Relaxed surfaces of W7Ta8Au6 (Fmmm)

Miller indices refer to the conventional cell with roughly a = 14.0 Å, b = 4.7 Å, c = 21.8 Å. A slab's termination, or an adsorbate's site, needn't be the most stable one. Unless it was free, the lattice is the bulk crystal's, which may come from another functional.

A (001) slab (6 Au, 8 Ta and 7 W atoms), relaxed in r2SCAN:
21
Lattice="4.6601 0 0 2.3301 6.9905 0 0 0 24.2128" pbc="T T F"
Au 0 0 7.396
Au 2.33 2.335 7.406
Au 4.66 4.655 7.406
Ta 2.33 0 9.022
Ta 4.66 2.318 9.027
Ta 2.33 4.673 9.027
W 0 0 10.526
W 2.33 2.313 10.51
W 4.66 4.678 10.51
W 2.33 0 12.106
Ta 4.66 2.329 12.106
Ta 2.33 4.662 12.106
W 0 0 13.687
W 2.33 2.313 13.703
W 4.66 4.678 13.703
Ta 2.33 0 15.19
Ta 4.66 2.318 15.186
Ta 2.33 4.673 15.186
Au 0 0 16.816
Au 2.33 2.335 16.807
Au 4.66 4.655 16.807
